Relaxed structures from a DFT study of rutile TiO2 with 1 Al for Ti and 1 F for O in 8 formula units; lowest arrangement found, (110) film clamped to the lattice of RuO2

They can include metastable forms, forms that only their symmetry keeps from distorting, and reference structures, such as a clean host or a free molecule. Many lattices were held, and may come from another functional. Learned potentials proposed many of the starting structures, and made any amorphous part.

A crystal, started in the rutile structure (AlTi7O15F), relaxed in PBEsol while clamped as a (110) film:
{"group": "Cm", "cell": {"a": 13.915, "b": 6.263, "c": 6.429, "beta": 117.21}, "sites": [["Al", "2a", 0.3663, 0.5, 0.3734], ["F", "2a", 0.4812, 0.5, 0.2872], ["O", "2a", 0.2417, 0, 0.5523], ["O", "2a", 0.2429, 0, 0.9475], ["O", "2a", 0.2442, 0.5, 0.0545], ["O", "2a", 0.2449, 0.5, 0.4458], ["O", "2a", 0.4897, 0.5, 0.6803], ["O", "2a", 0.4918, 0, 0.7977], ["O", "2a", 0.4929, 0, 0.1928], ["O", "4b", 0.1139, 0.196, 0.1184], ["O", "4b", 0.1152, 0.3029, 0.618], ["O", "4b", 0.3663, 0.3045, 0.8694], ["O", "4b", 0.3666, 0.1997, 0.3708], ["Ti", "2a", 0.1303, 0.5, 0.1478], ["Ti", "2a", 0.1348, 0, 0.6549], ["Ti", "2a", 0.2495, 0.5, 0.7636], ["Ti", "2a", 0.2544, 0, 0.269], ["Ti", "2a", 0.3829, 0, 0.8849], ["Ti", "2a", 0.4973, 0, 0.5025], ["Ti", "2a", 0.4984, 0.5, 0.9702]]}

A crystal, started in the rutile structure (AlTi7O15F), relaxed in r2SCAN+rVV10 while clamped as a (110) film:
{"group": "Cm", "cell": {"a": 13.956, "b": 6.268, "c": 6.407, "beta": 117.1}, "sites": [["Al", "2a", 0.3659, 0.5, 0.3734], ["F", "2a", 0.4812, 0.5, 0.2884], ["O", "2a", 0.2423, 0, 0.553], ["O", "2a", 0.2427, 0, 0.9465], ["O", "2a", 0.245, 0.5, 0.0556], ["O", "2a", 0.2456, 0.5, 0.4457], ["O", "2a", 0.4894, 0.5, 0.6801], ["O", "2a", 0.4923, 0, 0.7988], ["O", "2a", 0.4932, 0, 0.1932], ["O", "4b", 0.1144, 0.1957, 0.1194], ["O", "4b", 0.1157, 0.3028, 0.618], ["O", "4b", 0.3669, 0.3045, 0.8704], ["O", "4b", 0.367, 0.2, 0.3709], ["Ti", "2a", 0.1298, 0.5, 0.147], ["Ti", "2a", 0.1338, 0, 0.6534], ["Ti", "2a", 0.2487, 0.5, 0.7624], ["Ti", "2a", 0.2538, 0, 0.2681], ["Ti", "2a", 0.382, 0, 0.8837], ["Ti", "2a", 0.4959, 0, 0.5008], ["Ti", "2a", 0.4978, 0.5, 0.9705]]}

A crystal, started in the rutile structure (AlTi7O15F), relaxed in LDA while clamped as a (110) film:
{"group": "Cm", "cell": {"a": 13.827, "b": 6.223, "c": 6.355, "beta": 117.1}, "sites": [["Al", "2a", 0.366, 0.5, 0.373], ["F", "2a", 0.4818, 0.5, 0.2875], ["O", "2a", 0.2423, 0, 0.5541], ["O", "2a", 0.2438, 0, 0.9486], ["O", "2a", 0.2445, 0.5, 0.0548], ["O", "2a", 0.2451, 0.5, 0.446], ["O", "2a", 0.4899, 0.5, 0.68], ["O", "2a", 0.4932, 0, 0.1931], ["O", "2a", 0.4935, 0, 0.8006], ["O", "4b", 0.1146, 0.1952, 0.1198], ["O", "4b", 0.1156, 0.3028, 0.6182], ["O", "4b", 0.3669, 0.3046, 0.8699], ["O", "4b", 0.3672, 0.1995, 0.3718], ["Ti", "2a", 0.1293, 0.5, 0.1441], ["Ti", "2a", 0.1338, 0, 0.6555], ["Ti", "2a", 0.2478, 0.5, 0.7591], ["Ti", "2a", 0.253, 0, 0.2679], ["Ti", "2a", 0.3819, 0, 0.8831], ["Ti", "2a", 0.4955, 0, 0.4999], ["Ti", "2a", 0.4973, 0.5, 0.9713]]}
